Relaxed structures: R-3c AlF3(10-14) on Fm-3m CdF2(110)

2 cells of AlF3(10-14) on 3 of CdF2(110), with [20-2-1] along [1-1-2]; the film is strained by −2.9% and −4.9% in the plane and +0.8% along its normal. The learned potential PET-MAD placed the film on the substrate, for up to three pairs of terminations. DFT then relaxed up to 6 Å on each side of the interface, with the rest of the substrate held and the rest of the film rigid, and the same atoms of each slab alone.

The interface (32 Al, 30 Cd and 156 F atoms), relaxed in r2SCAN+rVV10:
218
Lattice="3.8031 5.3784 0 -7.6063 5.3784 0 0 0 51.84" pbc="T T F"
F 0.003 1.417 6.705
F -3.805 3.964 6.699
F -0.002 3.964 6.699
F -3.8 6.795 6.705
F 0.003 6.795 6.705
F -3.805 9.342 6.699
Cd -1.9 2.69 6.896
Cd 1.903 2.69 6.896
Cd -1.9 8.069 6.896
Cd -3.804 5.378 8.546
Cd -0.001 5.378 8.546
Cd 3.802 5.378 8.546
F -5.707 4.059 8.681
F -1.903 4.059 8.681
F 1.9 4.059 8.681
F -5.705 6.697 8.678
F -1.901 6.697 8.678
F 1.902 6.697 8.678
F -0.001 1.342 10.527
F -3.805 4.034 10.526
F -0.002 4.034 10.526
F -3.804 6.721 10.527
F -0.001 6.721 10.527
F -3.805 9.412 10.526
Cd -1.903 2.689 10.562
Cd 1.901 2.689 10.562
Cd -1.903 8.067 10.562
Cd 0 0 12.428
F -1.902 1.345 12.428
F -5.705 4.034 12.428
F -1.902 4.034 12.428
F 1.902 4.034 12.428
Cd -3.803 5.378 12.428
Cd 0 5.378 12.428
F -5.705 6.723 12.428
F -1.902 6.723 12.428
F 0 1.345 14.329
Cd -1.902 2.689 14.329
Cd 1.902 2.689 14.329
F -3.803 4.034 14.329
F 0 4.034 14.329
F -3.803 6.723 14.329
F 0 6.723 14.329
Cd -1.902 8.068 14.329
F -3.803 9.412 14.329
Cd 0 0 16.231
F -1.902 1.345 16.231
F -5.705 4.034 16.231
F -1.902 4.034 16.231
F 1.902 4.034 16.231
Cd -3.803 5.378 16.231
Cd 0 5.378 16.231
F -5.705 6.723 16.231
F -1.902 6.723 16.231
F 0 1.345 18.132
Cd -1.902 2.689 18.132
Cd 1.902 2.689 18.132
F -3.803 4.034 18.132
F 0 4.034 18.132
F -3.803 6.723 18.132
F 0 6.723 18.132
Cd -1.902 8.068 18.132
F -3.803 9.412 18.132
F -1.804 3.975 20.032
F 1.972 4.007 19.997
Cd -3.779 5.453 19.969
F -1.821 6.718 20.028
F -5.701 6.756 20.029
F -2.029 9.457 19.967
Cd -0.022 0.052 20.077
Cd 0.004 5.311 20.123
F 1.814 6.671 20.073
F -3.922 3.945 21.587
Cd -2.077 2.584 21.92
F -3.59 6.859 21.944
Cd -1.993 8.258 21.884
F -0.131 1.665 21.97
Cd -5.633 8.079 21.997
F -3.886 9.529 22.141
F 0.794 4.547 22.165
F -0.207 6.918 22.265
F -5.642 5.764 22.428
F -1.78 4.545 22.699
Cd -3.807 5.117 23.459
Cd -7.189 5.742 23.839
Cd -0.166 5.466 23.993
F 1.29 2.807 24.365
F 2.054 6.431 24.418
F -1.774 9.264 24.355
F -2.268 5.967 24.692
F -0.892 3.621 25.123
F -0.327 7.431 25.143
F -4.662 6.325 25.158
F -4.323 9.905 25.312
Al 0.549 3.149 26.007
F -3.611 4.293 26.025
F 0.934 4.924 26.049
Al -1.263 8.621 26.04
F 0.152 1.414 26.062
Al 2.439 5.844 26.152
Al -3.237 6.053 26.199
F -2.796 7.759 26.193
F -2.197 1.769 27.03
F -5.958 4.53 27.034
F -5.594 8.186 27.016
F -1.747 5.567 27.094
F -0.314 3.487 27.612
F -0.725 7.912 27.624
F 2.999 5.167 27.715
F -4.133 6.21 27.712
F -2.639 3.781 28.582
Al -1.17 4.75 28.589
F 0.289 5.742 28.587
F -6.475 6.487 28.599
Al -5.019 7.484 28.609
Al 0.712 7.459 28.594
F -3.541 8.451 28.596
Al -3.077 10.148 28.594
F -1.631 1.671 29.569
F 1.731 3.345 29.566
F -5.427 4.363 29.57
F -2.049 5.995 29.584
F -0.62 3.998 30.129
F -0.192 7.737 30.133
F -4.442 6.719 30.15
F -3.982 10.42 30.154
Al -1.07 0.907 31.113
F 0.39 1.892 31.117
Al -4.873 3.597 31.113
Al 0.833 3.595 31.111
F -3.413 4.581 31.117
F 1.276 5.3 31.112
Al -2.97 6.285 31.111
F -2.527 7.989 31.112
F -1.967 2.113 32.095
F -5.771 4.802 32.095
F -1.532 5.846 32.102
F -5.336 8.535 32.102
F -0.106 3.846 32.63
F 3.274 5.487 32.637
F -3.91 6.535 32.63
F -0.529 8.177 32.637
Al -2.892 2.362 33.625
F -2.449 4.066 33.626
Al -6.695 5.051 33.625
Al -0.991 5.052 33.627
F 0.468 6.037 33.631
F -6.252 6.755 33.626
Al -4.795 7.741 33.627
F -3.335 8.726 33.631
F -1.454 1.923 34.616
F 1.914 3.568 34.609
F -5.257 4.612 34.616
F -1.889 6.258 34.609
F -0.028 7.991 35.144
F -3.831 10.68 35.144
F -0.451 4.253 35.151
F -4.254 6.943 35.151
Al -0.913 1.129 36.141
F 0.547 2.114 36.145
Al -4.716 3.818 36.141
Al 0.99 3.817 36.139
F -3.256 4.803 36.145
F 1.432 5.521 36.14
Al -2.813 6.506 36.139
F -2.371 8.211 36.14
F -1.811 2.335 37.123
F -5.614 5.024 37.123
F -1.376 6.067 37.13
F -5.179 8.756 37.13
F -0.372 0.331 37.665
F -4.176 3.02 37.665
F 0.05 4.068 37.658
F -3.753 6.757 37.658
Al -2.735 2.583 38.653
F -2.292 4.288 38.654
Al -6.538 5.272 38.653
Al -0.835 5.274 38.655
F 0.625 6.258 38.659
F -6.095 6.977 38.654
Al -4.638 7.963 38.655
F -3.178 8.948 38.659
F -1.253 2.161 39.615
F 2.076 3.841 39.615
F -5.056 4.85 39.615
F -1.727 6.53 39.615
F -3.623 2.84 40.206
F -0.299 4.518 40.206
F -7.426 5.529 40.206
F -4.102 7.208 40.206
Al -0.683 1.389 41.169
F 0.768 2.398 41.159
Al -4.486 4.078 41.169
Al 1.158 4.123 41.168
F -3.035 5.087 41.159
F 1.622 5.829 41.156
Al -2.646 6.812 41.168
F -2.181 8.518 41.156
F -1.52 2.673 42.086
F 2.645 3.758 42.086
F -5.324 5.362 42.086
F -1.158 6.447 42.086
F -0.114 0.648 42.751
F -3.917 3.337 42.751
F 0.273 4.411 42.751
F -3.53 7.101 42.751
Al -2.379 2.91 43.619
F -2.076 4.667 43.622
Al -6.182 5.599 43.619
Al -0.645 5.72 43.618
F 0.909 6.588 43.619
F -5.879 7.356 43.622
Al -4.449 8.409 43.618
F -2.894 9.278 43.619
F -1.369 2.705 44.92
F 2.622 3.925 44.91
F -5.173 5.395 44.92
F -1.181 6.615 44.91

The strained slab of R-3c AlF3(10-14) alone (32 Al and 96 F atoms), relaxed in r2SCAN+rVV10:
128
Lattice="3.8031 5.3784 0 -7.6063 5.3784 0 0 0 33.6" pbc="T T F"
F -0.397 3.673 6.793
F -0.659 7.894 6.791
F 3.226 5.092 6.881
F -4.32 6.414 6.884
F 0.271 1.711 8.117
Al 0.59 3.465 8.103
F -3.539 4.423 8.1
F 1.099 5.168 8.092
Al 2.655 6.029 8.121
Al -3.251 6.178 8.125
F -2.722 7.871 8.114
Al -1.176 8.757 8.103
F -2.076 1.966 8.967
F 2.119 3.042 8.978
F -5.898 4.675 8.973
F -1.7 5.74 8.969
F -0.286 3.72 9.619
F -0.644 8.005 9.614
F 3.138 5.316 9.66
F -4.088 6.39 9.664
Al -2.968 2.26 10.547
Al -1.129 4.993 10.548
F -2.575 3.981 10.558
Al -6.776 4.948 10.564
F 0.364 5.937 10.558
F -6.385 6.673 10.57
Al -4.932 7.679 10.564
F -3.435 8.621 10.575
F -1.518 1.863 11.519
F 1.812 3.543 11.516
F -5.319 4.548 11.52
F -1.982 6.233 11.518
F -0.546 4.22 12.095
F -4.356 6.909 12.112
F -0.081 7.927 12.1
F -3.882 10.61 12.118
Al -0.978 1.105 13.07
F 0.482 2.09 13.074
Al -4.781 3.794 13.07
Al 0.925 3.793 13.068
F -3.321 4.779 13.074
F 1.368 5.498 13.069
Al -2.878 6.482 13.068
F -2.435 8.187 13.069
F -1.875 2.311 14.052
F 2.363 3.354 14.059
F -5.678 5 14.052
F -1.44 6.043 14.059
F -0.014 4.044 14.587
F 3.366 5.685 14.594
F -3.817 6.733 14.587
F -0.437 8.374 14.594
Al -2.8 2.559 15.582
F -2.357 4.264 15.583
Al -6.603 5.249 15.582
Al -0.899 5.25 15.584
F 0.56 6.235 15.588
F -6.16 6.953 15.583
Al -4.702 7.939 15.584
F -3.243 8.924 15.588
F -1.362 2.12 16.573
F 2.006 3.766 16.566
F -5.165 4.81 16.573
F -1.797 6.455 16.566
F 0.064 0.121 17.101
F -3.739 2.81 17.101
F -0.359 4.451 17.108
F -4.162 7.141 17.108
Al -0.821 1.327 18.098
F 0.639 2.312 18.102
Al -4.624 4.016 18.098
Al 1.082 4.015 18.096
F -3.164 5.001 18.102
F 1.525 5.719 18.097
Al -2.721 6.704 18.096
F -2.279 8.408 18.097
F -1.719 2.532 19.08
F 2.519 3.576 19.087
F -5.522 5.222 19.08
F -1.284 6.265 19.087
F -0.28 0.528 19.622
F -4.083 3.217 19.622
F 0.142 4.265 19.615
F -3.661 6.955 19.615
Al -2.643 2.781 20.61
F -2.2 4.485 20.611
Al -6.446 5.47 20.61
Al -0.743 5.471 20.612
F 0.717 6.456 20.616
F -6.003 7.175 20.611
Al -4.546 8.161 20.612
F -3.086 9.145 20.616
F -1.161 2.358 21.572
F 2.168 4.039 21.572
F -4.964 5.048 21.572
F -1.635 6.728 21.572
F -3.531 3.038 22.163
F -0.207 4.716 22.163
F -7.334 5.727 22.163
F -4.01 7.405 22.163
Al -0.591 1.586 23.126
F 0.86 2.596 23.116
Al -4.394 4.276 23.126
Al 1.25 4.321 23.125
F -2.943 5.285 23.116
F 1.714 6.027 23.113
Al -2.554 7.01 23.125
F -2.089 8.716 23.113
F -1.428 2.871 24.044
F 2.737 3.956 24.043
F -5.231 5.56 24.044
F -1.066 6.645 24.043
F -0.022 0.846 24.708
F -3.825 3.535 24.708
F 0.365 4.609 24.707
F -3.438 7.298 24.707
Al -2.287 3.108 25.576
F -1.984 4.865 25.579
Al -6.09 5.797 25.576
Al -0.553 5.918 25.575
F 1.002 6.786 25.576
F -5.787 7.554 25.579
Al -4.356 8.607 25.575
F -2.802 9.475 25.576
F -1.277 2.903 26.877
F 2.715 4.123 26.867
F -5.08 5.593 26.877
F -1.089 6.812 26.867

The strained slab of R-3c AlF3(10-14) alone (32 Al and 96 F atoms), relaxed in r2SCAN+rVV10:
128
Lattice="3.8031 5.3784 0 -7.6063 5.3784 0 0 0 33.6" pbc="T T F"
F -3.325 2.983 6.69
F 0.576 4.244 6.683
F -7.152 5.69 6.669
F -3.199 6.938 6.672
Al -0.094 1.216 7.943
F 1.332 2.273 7.925
Al -3.89 3.907 7.945
Al 1.632 4.027 7.945
F -2.468 4.969 7.925
F 2.157 5.723 7.934
Al -2.163 6.723 7.945
F -1.642 8.421 7.933
F -1.023 2.522 8.798
F -4.82 5.216 8.801
F -0.621 6.293 8.805
F -4.425 8.981 8.801
F -3.391 3.188 9.477
F 0.792 4.269 9.481
F -7.192 5.876 9.477
F -3.012 6.966 9.474
Al -1.902 2.816 10.386
F -1.508 4.538 10.395
Al -5.704 5.505 10.386
Al -0.06 5.548 10.388
F 1.433 6.492 10.393
F -5.309 7.227 10.402
Al -3.863 8.238 10.385
F -2.372 9.183 10.384
F -0.447 2.417 11.344
F 2.879 4.093 11.344
F -4.252 5.105 11.346
F -0.922 6.785 11.346
F -2.819 3.104 11.936
F 0.512 4.776 11.94
F -6.621 5.789 11.938
F -3.291 7.473 11.939
Al 0.089 1.664 12.895
F 1.549 2.649 12.899
Al -3.714 4.353 12.895
Al 1.992 4.352 12.893
F -2.254 5.338 12.899
F 2.435 6.057 12.894
Al -1.811 7.041 12.893
F -1.368 8.746 12.894
F -0.808 2.87 13.877
F -4.611 5.559 13.877
F -0.373 6.602 13.884
F -4.176 9.292 13.884
F -3.173 3.555 14.42
F 1.053 4.603 14.412
F -6.976 6.244 14.42
F -2.75 7.292 14.412
Al -1.732 3.118 15.407
F -1.29 4.823 15.408
Al -5.536 5.808 15.407
Al 0.168 5.809 15.409
F 1.628 6.794 15.413
F -5.093 7.512 15.408
Al -3.635 8.498 15.409
F -2.175 9.483 15.413
F -0.295 2.679 16.398
F -4.098 5.369 16.398
F -0.73 7.014 16.391
F -4.533 9.704 16.391
F -2.672 3.369 16.927
F 0.708 5.01 16.934
F -6.475 6.058 16.927
F -3.095 7.699 16.934
F -1.211 0.9 17.922
Al 0.246 1.886 17.923
F 1.706 2.87 17.927
F -5.015 3.589 17.922
Al -3.557 4.575 17.923
Al 2.149 4.574 17.921
F -2.097 5.56 17.927
Al -1.654 7.263 17.921
F -0.652 3.091 18.905
F -4.455 5.781 18.905
F -0.216 6.824 18.912
F -4.02 9.513 18.912
F -3.016 3.776 19.448
F 1.209 4.824 19.441
F -6.819 6.466 19.448
F -2.594 7.514 19.441
F -2.019 1.637 20.442
Al -1.576 3.34 20.435
F -5.822 4.326 20.442
F -1.133 5.044 20.436
Al -5.379 6.029 20.435
Al 0.325 6.03 20.437
F -4.936 7.734 20.436
Al -3.479 8.72 20.437
F -0.104 2.936 21.423
F 3.231 4.595 21.381
F -3.908 5.625 21.423
F -0.572 7.285 21.381
F -2.462 3.607 21.999
F 0.872 5.276 21.983
F -6.265 6.296 21.999
F -2.932 7.965 21.983
F -1.017 1.204 22.928
F -4.82 3.893 22.928
Al 2.335 4.871 22.933
Al -1.468 7.561 22.933
Al 0.468 2.157 22.968
F 1.93 3.149 22.953
Al -3.335 4.846 22.968
F -1.873 5.838 22.953
F 0.046 7.184 23.804
F -3.757 9.873 23.804
F -0.342 3.404 23.968
F -4.146 6.093 23.968
F -2.77 4.096 24.546
F 1.478 5.113 24.523
F -6.573 6.785 24.546
F -2.325 7.802 24.523
F -1.664 1.905 25.323
F -5.467 4.595 25.323
Al 0.57 6.465 25.333
Al -3.233 9.154 25.333
F -0.815 5.372 25.402
F -4.618 8.061 25.402
Al -1.31 3.648 25.468
Al -5.113 6.338 25.468
F 0.033 7.44 26.566
F -3.77 10.129 26.566
F -0.903 3.54 27.064
F -4.706 6.229 27.064

The interface (32 Al, 30 Cd and 156 F atoms), relaxed in r2SCAN+rVV10:
218
Lattice="3.8031 5.3784 0 -7.6063 5.3784 0 0 0 53.76" pbc="T T F"
F 0.003 1.417 7.088
F -3.805 3.964 7.082
F -0.002 3.964 7.082
F -3.8 6.795 7.088
F 0.003 6.795 7.088
F -3.805 9.342 7.082
Cd -1.9 2.69 7.279
Cd 1.903 2.69 7.279
Cd -1.9 8.069 7.279
Cd -3.804 5.378 8.929
Cd -0.001 5.378 8.929
Cd 3.802 5.378 8.929
F -5.707 4.059 9.064
F -1.903 4.059 9.064
F 1.9 4.059 9.064
F -5.705 6.697 9.061
F -1.901 6.697 9.061
F 1.902 6.697 9.061
F -0.001 1.342 10.909
Cd -1.903 2.689 10.945
Cd 1.901 2.689 10.945
F -3.805 4.034 10.909
F -0.002 4.034 10.909
F -3.804 6.721 10.909
F -0.001 6.721 10.909
Cd -1.903 8.067 10.945
F -3.805 9.412 10.909
Cd 0 0 12.81
F -1.902 1.345 12.81
F -5.705 4.034 12.81
F -1.902 4.034 12.81
F 1.902 4.034 12.81
Cd -3.803 5.378 12.81
Cd 0 5.378 12.81
F -5.705 6.723 12.81
F -1.902 6.723 12.81
F 0 1.345 14.712
Cd -1.902 2.689 14.712
Cd 1.902 2.689 14.712
F -3.803 4.034 14.712
F 0 4.034 14.712
F -3.803 6.723 14.712
F 0 6.723 14.712
Cd -1.902 8.068 14.712
F -3.803 9.412 14.712
Cd 0 0 16.614
F -1.902 1.345 16.614
F -5.705 4.034 16.614
F -1.902 4.034 16.614
F 1.902 4.034 16.614
Cd -3.803 5.378 16.614
Cd 0 5.378 16.614
F -5.705 6.723 16.614
F -1.902 6.723 16.614
F 0 1.345 18.515
Cd -1.902 2.689 18.515
Cd 1.902 2.689 18.515
F -3.803 4.034 18.515
F 0 4.034 18.515
F -3.803 6.723 18.515
F 0 6.723 18.515
Cd -1.902 8.068 18.515
F -3.803 9.412 18.515
F -1.89 4.016 20.409
F 1.9 4.012 20.387
F -5.713 4.056 20.383
Cd -3.768 5.349 20.393
Cd -0.006 5.341 20.401
Cd 3.772 5.363 20.409
F -1.903 6.72 20.37
F -5.641 6.698 20.467
F 1.841 6.719 20.461
F -3.795 3.86 22.198
F 0.02 3.875 22.215
Cd -1.942 8.059 22.228
F -0.04 1.235 22.305
F -3.837 9.315 22.255
Cd -1.894 2.601 22.396
F -3.597 6.553 22.43
F -0.174 6.611 22.387
Cd -5.673 7.927 22.368
Cd 0.162 5.16 24.045
F -5.684 6.39 24.028
F -1.889 4.263 24.098
Cd -3.976 5.046 24.094
F 1.919 3.892 24.157
F 1.872 6.605 24.206
F -1.971 9.088 24.199
Cd -3.818 10.641 24.239
F -0.889 6.492 25.57
F 0.322 1.624 26.061
F -3.749 5.039 26.287
F -4.131 9.709 26.284
F 0.953 5.074 26.802
F -3.48 2.691 27.049
Al -0.269 6.32 27.134
F -1.532 5.075 27.537
F -5.657 8.078 27.57
Al 0.508 1.691 27.732
Al -3.119 4.328 27.709
Al 2.522 4.367 27.709
F -0.956 0.718 27.94
F -0.321 2.911 28.684
F -4.101 5.369 28.692
F -3.704 9.258 28.723
F 0.166 6.477 28.795
F -6.368 6.173 29.073
F -2.252 7.243 29.145
F -2.625 3.492 29.22
F 1.559 4.499 29.278
F -5.45 4.047 30.228
Al -4.993 5.732 30.235
F -4.579 7.43 30.211
Al -3.065 8.363 30.163
F -1.634 1.36 30.282
Al -1.208 3.069 30.279
F -0.777 4.767 30.295
Al 0.72 5.71 30.312
F 0.266 2.635 31.209
F -3.544 5.302 31.216
F -3.962 9.622 31.226
F -0.133 6.967 31.254
F -5.938 6.006 31.743
F -2.518 7.627 31.749
F -2.114 3.31 31.795
F 1.253 4.931 31.812
F -0.638 0.865 32.758
Al 0.82 1.851 32.76
F -4.441 3.554 32.758
Al -2.983 4.54 32.76
Al 2.723 4.539 32.758
F -1.523 5.525 32.764
Al -1.08 7.228 32.758
F -5.326 8.214 32.764
F -0.078 3.057 33.741
F -3.881 5.746 33.741
F 0.357 6.789 33.748
F -3.446 9.479 33.748
F -2.442 3.742 34.284
F 1.783 4.79 34.277
F -6.246 6.431 34.284
F -2.02 7.479 34.277
F -1.445 1.602 35.278
Al -1.002 3.305 35.272
F -5.248 4.291 35.278
F -0.559 5.01 35.273
Al -4.805 5.994 35.272
Al 0.898 5.996 35.274
F -4.362 7.699 35.273
Al -2.905 8.685 35.274
F 0.436 2.866 36.263
F -3.368 5.555 36.263
F 0.001 7.201 36.255
F -3.803 9.89 36.255
F -1.941 3.556 36.791
F 1.439 5.197 36.798
F -5.745 6.245 36.791
F -2.364 7.886 36.798
F -0.481 1.087 37.786
Al 0.977 2.072 37.788
F -4.284 3.776 37.786
Al -2.826 4.762 37.788
Al 2.879 4.761 37.786
F -1.367 5.747 37.792
Al -0.924 7.45 37.786
F -5.17 8.436 37.792
F 0.079 3.278 38.77
F -3.724 5.968 38.77
F 0.514 7.011 38.777
F -3.289 9.7 38.777
F -2.286 3.963 39.312
F 1.94 5.011 39.305
F -6.089 6.652 39.312
F -1.863 7.7 39.305
F -1.288 1.823 40.306
Al -0.845 3.527 40.3
F -5.091 4.513 40.306
F -0.403 5.231 40.301
Al -4.648 6.216 40.3
Al 1.055 6.217 40.302
F -4.206 7.92 40.301
Al -2.748 8.906 40.302
F 0.647 3.128 41.259
F -3.156 5.818 41.259
F 0.164 7.46 41.273
F -3.639 10.149 41.273
F -1.765 3.785 41.844
F -5.568 6.475 41.844
F 1.584 5.457 41.862
F -2.219 8.146 41.862
F -0.318 1.393 42.764
Al 1.178 2.333 42.798
F -4.121 4.082 42.764
Al -2.625 5.023 42.798
Al 3.05 5.059 42.809
F -1.179 6.037 42.788
Al -0.753 7.748 42.809
F -4.982 8.726 42.788
F 0.369 3.609 43.718
F -3.434 6.298 43.718
F 0.727 7.36 43.717
F -3.076 10.049 43.717
F -2.095 4.268 44.369
F 2.195 5.335 44.4
F -5.898 6.957 44.369
F -1.609 8.024 44.4
F -1.025 2.151 45.16
Al -0.554 3.858 45.219
F -4.828 4.84 45.16
F -0.194 5.604 45.159
Al -4.357 6.547 45.219
Al 1.244 6.636 45.243
F -3.997 8.293 45.159
Al -2.559 9.326 45.243
F 0.784 7.391 46.646
F -3.019 10.08 46.646
F 0.218 3.719 46.677
F -3.585 6.408 46.677

The strained slab of R-3c AlF3(10-14) alone (32 Al and 96 F atoms), relaxed in r2SCAN+rVV10:
128
Lattice="3.8031 5.3784 0 -7.6063 5.3784 0 0 0 33.6" pbc="T T F"
F -2.485 2.953 6.84
F 1.432 4.234 6.798
F -6.351 5.723 6.773
F -2.377 6.935 6.8
F -1.64 4.961 8.048
F -0.811 8.412 8.05
Al 0.724 1.225 8.068
Al -3.058 3.893 8.077
Al 2.463 4.027 8.074
F 2.98 5.723 8.07
Al -1.337 6.716 8.067
F -5.45 7.654 8.07
F -0.196 2.533 8.928
F -3.984 5.211 8.924
F 0.202 6.279 8.927
F -3.601 8.973 8.926
F -2.565 3.183 9.614
F 1.611 4.261 9.605
F -6.364 5.865 9.589
F -2.187 6.957 9.597
F -1.542 1.111 10.524
Al -1.074 2.813 10.52
F -5.345 3.794 10.52
F -0.682 4.537 10.522
Al -4.877 5.497 10.506
Al 0.768 5.545 10.514
F -4.485 7.221 10.517
Al -3.038 8.233 10.51
F 0.38 2.411 11.477
F -3.425 5.097 11.473
F -0.092 6.784 11.477
F -3.9 9.463 11.478
F -1.992 3.095 12.07
F 1.339 4.768 12.063
F -5.797 5.789 12.057
F -2.462 7.46 12.057
F -0.545 0.671 13.026
Al 0.913 1.657 13.027
F -4.348 3.36 13.026
Al -2.89 4.346 13.027
Al 2.815 4.345 13.025
F -1.431 5.331 13.031
Al -0.988 7.034 13.025
F -5.234 8.02 13.031
F 0.015 2.862 14.009
F -3.788 5.552 14.009
F 0.45 6.595 14.016
F -3.353 9.284 14.016
F 1.876 4.595 14.544
F -1.927 7.285 14.544
F -2.35 3.547 14.551
F -6.153 6.237 14.551
F -1.352 1.408 15.545
Al -0.909 3.111 15.539
F -5.155 4.097 15.545
F -0.466 4.815 15.54
Al -4.712 5.8 15.539
Al 0.991 5.801 15.541
F -4.27 7.505 15.54
Al -2.812 8.491 15.541
F 0.528 2.672 16.53
F -3.275 5.361 16.53
F 0.093 7.007 16.523
F -3.71 9.696 16.523
F -1.849 3.362 17.058
F 1.532 5.003 17.065
F -5.652 6.051 17.058
F -2.271 7.692 17.065
F -0.388 0.892 18.054
Al 1.069 1.878 18.055
F -4.191 3.582 18.054
Al -2.734 4.567 18.055
Al 2.972 4.566 18.053
F -1.274 5.552 18.059
Al -0.831 7.256 18.053
F -5.077 8.242 18.059
F 0.172 3.084 19.037
F -3.631 5.773 19.037
F 0.607 6.817 19.044
F -3.196 9.506 19.044
F -2.193 3.769 19.579
F 2.033 4.817 19.572
F -5.996 6.458 19.579
F -1.771 7.506 19.572
F -1.196 1.629 20.573
Al -0.753 3.333 20.567
F -4.999 4.319 20.573
F -0.31 5.037 20.568
Al -4.556 6.022 20.567
Al 1.148 6.023 20.569
F -4.113 7.726 20.568
Al -2.655 8.712 20.569
F 0.74 2.934 21.526
F -3.063 5.623 21.526
F 0.257 7.266 21.54
F -3.546 9.955 21.54
F -1.672 3.591 22.111
F 1.677 5.263 22.13
F -5.475 6.281 22.111
F -2.126 7.952 22.13
F -0.225 1.199 23.031
F -4.028 3.888 23.031
Al 1.271 2.139 23.066
Al -2.532 4.828 23.066
Al 3.143 4.865 23.077
F -1.087 5.843 23.055
Al -0.66 7.554 23.077
F -4.89 8.532 23.055
F 0.462 3.415 23.985
F -3.341 6.104 23.985
F 0.82 7.166 23.985
F -2.983 9.855 23.985
F -2.002 4.073 24.636
F -5.806 6.763 24.636
F 2.287 5.14 24.667
F -1.516 7.83 24.667
F -0.932 1.957 25.427
F -4.735 4.646 25.427
F -0.101 5.41 25.426
F -3.905 8.099 25.426
Al -0.462 3.664 25.486
Al -4.265 6.353 25.486
Al 1.337 6.442 25.51
Al -2.466 9.132 25.51
F 0.311 3.525 26.944
F -3.492 6.214 26.944
F 0.877 7.197 26.913
F -2.927 9.886 26.913
